Relaxed surfaces of La12Ni6Ga (Im-3)

Miller indices refer to the conventional cell with roughly a = 10.2 Å. A slab's termination, or an adsorbate's site, needn't be the most stable one. Unless it was free, the lattice is the bulk crystal's, which may come from another functional.

A (110) slab (4 Ga, 48 La and 24 Ni atoms), relaxed in r2SCAN:
76
Lattice="8.7957 0 0 -2.9319 16.5854 0 0 0 30.0034" pbc="T T F"
Ga 0.02 0.022 8.615
La 2.678 1.806 8.63
La 5.873 10.395 8.756
La -0.295 14.635 8.882
La 7.591 3.035 9.045
Ni -0.639 11.77 9.055
La 2.239 11.819 9.249
La 6.018 6.429 9.338
Ni 4.615 3.058 9.608
La 2.238 5.257 9.836
La 5.793 0.08 9.917
La 0.175 8.544 9.943
La 5.084 13.815 10.25
Ni -0.84 5.516 10.567
Ni 1.927 13.878 10.661
Ni 6.532 9.186 11.065
Ni 4.963 11.275 11.204
Ni 2.573 3.234 11.348
Ni 3.879 1.202 11.357
La 3.656 8.801 11.364
La 0.777 0.473 11.467
La -0.706 11.906 11.573
La 5.412 3.8 11.932
Ni 0.877 6.859 11.899
Ni 3.549 14.865 12.413
La 0.093 3.901 12.556
La 0.679 15.191 12.674
La 6.728 7.119 12.796
La 2.871 12.189 12.944
La 2.858 6.014 13.526
La 6.57 0.675 13.579
La 0.846 9.152 13.769
La 5.976 14.222 13.93
La 3.078 2.088 13.978
La 5.959 10.454 14.034
Ni 0.755 0.512 14.101
Ni 3.716 8.887 14.119
Ga -0.063 12.373 14.904
Ga 5.927 4.213 15.1
Ni 2.148 7.699 15.884
Ni 5.109 16.073 15.903
La -0.095 6.132 15.969
La 2.786 14.498 16.026
La -0.112 2.364 16.073
La 5.018 7.433 16.234
La -0.706 15.911 16.424
La 3.005 10.571 16.478
La 2.993 4.396 17.059
La -0.864 9.466 17.208
La 5.185 1.394 17.329
La 5.77 12.685 17.448
Ni 2.315 1.72 17.59
Ni 4.987 9.726 18.104
La 0.452 12.785 18.071
La 6.569 4.68 18.43
La 5.087 16.113 18.536
La 2.208 7.785 18.639
Ni 1.985 15.383 18.646
Ni 3.291 13.351 18.655
Ni 0.901 5.311 18.799
Ni -0.668 7.4 18.939
Ni 3.937 2.708 19.343
Ni 6.704 11.07 19.437
La 0.779 2.77 19.753
La 5.689 8.041 20.06
La 0.071 16.505 20.086
La 3.626 11.328 20.167
Ni 1.249 13.528 20.396
La -0.154 10.157 20.665
La 3.625 4.767 20.754
Ni 6.503 4.815 20.949
La -1.727 13.55 20.958
La 6.158 1.95 21.122
La -0.009 6.19 21.247
La 3.186 14.779 21.373
Ga 5.844 16.563 21.388

A (110) slab (2 Ga, 24 La and 12 Ni atoms), relaxed in r2SCAN with the first 14 atoms held:
38
Lattice="8.7957 0 0 -2.9319 8.2927 0 0 0 29.0946" pbc="T T F"
Ni -0.742 6.744 12.32
La 0.059 3.93 12.781
La 2.178 6.927 12.781
La 2.178 0.833 13.704
La 5.804 5.961 13.704
Ni 8.054 0.525 14.093
La 5.804 2.115 14.079
Ga 2.932 4.146 15.002
La 0.059 6.178 15.925
Ni -2.19 7.768 15.91
La 0.059 2.331 16.299
La 3.686 7.46 16.299
La 3.686 1.366 17.222
La 5.804 4.363 17.222
Ga 8.633 0.115 8.572
La 6.029 1.956 8.819
La 0.895 3.249 9.123
La 3.099 6.366 9.123
Ni 3.832 3.51 9.185
La 2.885 0.194 9.985
La 6.642 5.508 9.985
Ni 0.872 5.603 10.6
Ni 5.064 1.065 11.422
Ni 6.548 3.164 11.422
La 8.064 0.517 11.457
La 3.62 3.66 11.678
Ni 6.664 1.508 17.829
La 2.195 4.668 18.42
La -2.222 7.791 18.595
Ni -0.857 5.225 18.776
Ni 0.652 7.359 18.776
Ni 5.045 2.652 19.453
La -0.756 2.827 20.015
La 2.947 8.063 20.015
La 2.911 1.862 20.826
La 5.079 4.927 20.826
Ni 2.169 4.686 20.931
La -0.038 6.246 21.23

A (100) slab (3 Ga, 36 La and 18 Ni atoms), relaxed in r2SCAN:
57
Lattice="10.1565 0 0 0 10.1565 0 0 0 33.3825" pbc="T T F"
Ni 0 5.078 9.331
La 0 2.081 9.765
La 0 8.075 9.765
La 2.447 5.078 9.996
La 7.709 5.078 9.996
Ni 0 3.858 11.531
Ni 0 6.298 11.531
La 3.239 1.886 11.552
La 6.917 1.886 11.552
La 3.239 8.271 11.552
La 6.917 8.271 11.552
Ni 1.242 0 11.678
Ni 8.914 0 11.678
Ga 5.078 5.078 11.942
Ni 5.078 0 12.709
La 1.907 5.078 13.5
La 8.249 5.078 13.5
La 0 1.837 13.56
La 0 8.319 13.56
La 5.078 3.237 14.734
La 5.078 6.919 14.734
La 3.169 0 14.8
La 6.988 0 14.8
Ni 0 5.078 15.431
Ga 0 0 16.691
Ni 5.078 1.262 16.691
La 1.857 3.122 16.691
La 8.3 3.122 16.691
Ni 3.797 5.078 16.691
Ni 6.36 5.078 16.691
La 1.857 7.035 16.691
La 8.3 7.035 16.691
Ni 5.078 8.894 16.691
Ni 0 5.078 17.952
La 3.169 0 18.582
La 6.988 0 18.582
La 5.078 3.237 18.648
La 5.078 6.919 18.648
La 0 1.837 19.823
La 0 8.319 19.823
La 1.907 5.078 19.882
La 8.249 5.078 19.882
Ni 5.078 0 20.673
Ga 5.078 5.078 21.441
Ni 1.242 0 21.705
Ni 8.914 0 21.705
La 3.239 1.886 21.83
La 6.917 1.886 21.83
La 3.239 8.271 21.83
La 6.917 8.271 21.83
Ni 0 3.858 21.851
Ni 0 6.298 21.851
La 2.447 5.078 23.386
La 7.709 5.078 23.386
La 0 2.081 23.617
La 0 8.075 23.617
Ni 0 5.078 24.051

A (211) slab (3 Ga, 36 La and 18 Ni atoms), relaxed in r2SCAN with the first 23 atoms held:
57
Lattice="8.7957 0 0 0 14.3634 0 0 0 28.5954" pbc="T T F"
La 8.736 1.298 11.966
La 2.991 13.44 12.183
La 2.873 8.105 12.266
La 5.923 5.884 12.483
Ni 2.19 2.682 12.749
La 5.11 2.221 12.932
Ni 3.674 10.773 13.274
La 6.618 13.066 13.465
La 0.754 10.7 13.765
Ni 0.742 13.455 13.773
La 5.923 9.402 14.081
Ga 0 7.182 14.298
La 2.873 4.961 14.514
Ni 8.054 0.909 14.822
La 8.042 3.664 14.831
La 2.178 1.298 15.131
Ni 5.122 3.591 15.322
La 3.686 12.143 15.664
Ni 6.606 11.681 15.846
La 2.873 8.479 16.113
La 5.923 6.259 16.329
La 5.804 0.923 16.413
La 0.059 13.066 16.629
La 5.864 8.389 8.092
La 0.098 6.158 8.3
La 2.179 9.41 8.942
Ni 8.019 9.835 8.955
La 3.705 5.682 9.406
La 6.793 3.326 9.606
Ni 0.849 3.678 9.569
Ni 6.707 6.207 9.703
La 3.013 2.002 9.973
La 8.739 12.286 10.24
Ni 4.913 8.176 10.474
Ga 5.861 0.112 10.639
La 5.092 11.1 10.602
La 8.039 8.572 11.109
Ni 2.084 10.711 11.193
Ni 3.604 4.452 11.691
La 0.676 5.063 11.695
La 8.12 9.3 16.9
Ni 5.192 9.911 16.904
Ni 6.712 3.652 17.402
La 0.756 5.791 17.487
La 3.704 3.263 17.994
Ga 2.935 14.251 17.956
Ni 3.883 6.188 18.122
La 0.056 2.077 18.355
La 5.783 12.361 18.622
Ni 2.089 8.157 18.892
Ni 7.947 10.686 19.026
La 2.003 11.037 18.989
La 5.091 8.682 19.189
Ni 0.777 4.528 19.64
La 6.617 4.954 19.653
La 8.698 8.205 20.295
La 2.931 5.974 20.504

A (111) slab (4 Ga, 48 La and 24 Ni atoms), relaxed in r2SCAN:
76
Lattice="14.3634 0 0 7.1817 12.4391 0 0 0 25.9431" pbc="T T F"
La 15.539 5.216 8.106
La 11.111 8.813 8.106
La 16.44 10.849 8.106
Ni 11.183 0.47 8.248
La 8.858 2.104 8.244
Ni 1.997 2.519 8.248
La 4.575 3.716 8.244
La 8.112 6.619 8.244
Ni 8.364 9.45 8.248
La 13.556 1.998 8.585
La 20.219 10.741 8.585
La 9.316 12.14 8.585
Ga 14.363 8.293 8.976
La 11.971 5.504 9.234
La 17.975 7.615 9.234
La 13.144 11.759 9.234
Ni 4.02 1.32 9.556
Ni 11.21 2.821 9.556
Ni 6.315 8.298 9.556
Ni 8.209 0.36 10.328
Ni 3.389 5.15 10.328
Ni 9.947 6.929 10.328
La 10.938 0.465 10.972
La 2.115 2.734 10.972
La 8.492 9.24 10.972
La 6.015 2.297 11.36
La 9.367 4.06 11.36
La 6.163 6.082 11.36
La 15.305 6.268 11.513
La 12.14 8.49 11.513
La 15.646 10.12 11.513
Ga 0 0 11.596
La 12.998 3.383 12.24
Ni 11.492 5.709 12.169
Ni 18.037 7.098 12.169
La 19.298 9.565 12.24
La 10.794 11.93 12.24
Ni 13.562 12.072 12.169
La 8.547 0.763 13.703
La 3.569 4.656 13.703
La 9.429 7.02 13.703
Ni 15.165 4.514 13.775
Ni 10.69 9.488 13.775
Ni 17.235 10.877 13.775
Ga 7.182 4.146 14.347
La 13.081 6.465 14.431
La 16.587 8.096 14.431
La 13.422 10.317 14.431
La 12.178 0.086 14.583
La 1.167 1.85 14.583
La 8.2 10.503 14.583
La 5.066 1.412 14.971
La 10.607 3.682 14.971
La 5.871 7.345 14.971
Ni 13.336 3.786 15.615
Ni 18.78 9.656 15.615
Ni 10.975 11.436 15.615
Ni 10.335 1.325 16.387
Ni 3.162 2.827 16.387
Ni 8.049 8.288 16.387
La 15.582 4.826 16.709
La 10.752 8.97 16.709
La 16.756 11.082 16.709
Ga 14.363 8.293 16.968
La 7.989 2.149 17.358
La 5.048 4.446 17.358
La 8.508 5.845 17.358
La 2.607 0.431 17.699
Ni 5.184 1.627 17.695
La 12.687 2.042 17.699
Ni 10.362 3.676 17.695
Ni 5.999 7.136 17.695
La 6.251 9.966 17.699
La 12.287 5.736 17.837
La 17.615 7.773 17.837
La 13.188 11.369 17.837

A (321) slab (4 Ga, 48 La and 24 Ni atoms), relaxed in r2SCAN with the first 36 atoms held:
76
Lattice="8.7957 0 0 -2.9319 21.9404 0 0 0 25.5718" pbc="T T F"
La 2.873 15.036 10.742
Ni 2.19 0.01 10.758
La 3.686 18.718 10.993
La 5.11 0.333 11.135
Ni 6.606 9.988 11.102
Ni -2.19 18.23 11.085
La 5.804 4.047 11.221
La 2.178 2.713 11.287
Ga 2.932 6.269 11.429
La 0.059 8.49 11.636
La 3.686 9.824 11.57
La 0.754 12.204 11.723
Ni 8.054 2.549 11.755
Ni 5.122 16.247 11.772
La -0.754 15.76 11.864
Ni 3.674 12.528 12.099
La 0.059 19.442 12.116
La 5.804 21.664 12.323
La 0.059 4.978 13.249
La 5.804 7.2 13.456
Ni 2.19 14.114 13.473
La 6.618 10.882 13.708
Ni 0.742 2.152 13.816
Ni 0.742 10.395 13.8
La 5.11 14.438 13.849
La 5.804 18.152 13.936
La 2.178 16.818 14.002
Ga 2.932 20.373 14.143
La 6.618 1.988 14.285
La 2.991 0.654 14.35
La 3.686 4.368 14.437
Ni -0.742 8.412 14.487
Ni -0.742 16.654 14.47
La 2.178 7.924 14.579
Ni 6.606 4.692 14.813
La 2.991 11.606 14.83
La 3.041 20.448 7.886
La 2.842 0.74 8.175
La 3.779 4.496 8.223
La 2.326 8.322 8.519
La -0.994 10.709 8.549
La 3.049 12.03 8.64
Ni 3.785 17.873 8.606
Ni 6.3 4.468 8.674
Ni -0.282 8.05 8.77
La 0.895 17.466 8.755
La 5.942 16.12 8.927
La -2.137 19.868 9.042
La 7.886 1.773 9.146
Ni 4.861 2.315 9.113
Ni 4.789 10.16 9.09
Ga -0.025 14.06 9.23
La 0.086 5.393 9.407
Ni 0.887 20.244 9.386
La 5.805 7.551 9.452
La 5.901 12.801 10.615
La -0.037 13.841 14.957
La 0.058 19.091 16.12
Ni 4.977 6.398 16.186
La 5.778 21.249 16.165
Ga 5.889 12.582 16.341
La 0.91 2.929 16.425
Ni 3.934 2.386 16.459
La -0.795 6.774 16.529
Ni 1.075 16.482 16.482
La -0.078 10.522 16.644
La 4.968 9.176 16.817
Ni 6.146 18.592 16.802
Ni 2.496 0.233 16.898
La 2.815 14.612 16.932
Ni 2.079 8.769 16.966
La -1.938 15.933 17.022
La 3.538 18.32 17.053
La 5.017 0.206 17.349
La 5.954 3.961 17.396
La 2.823 6.194 17.686
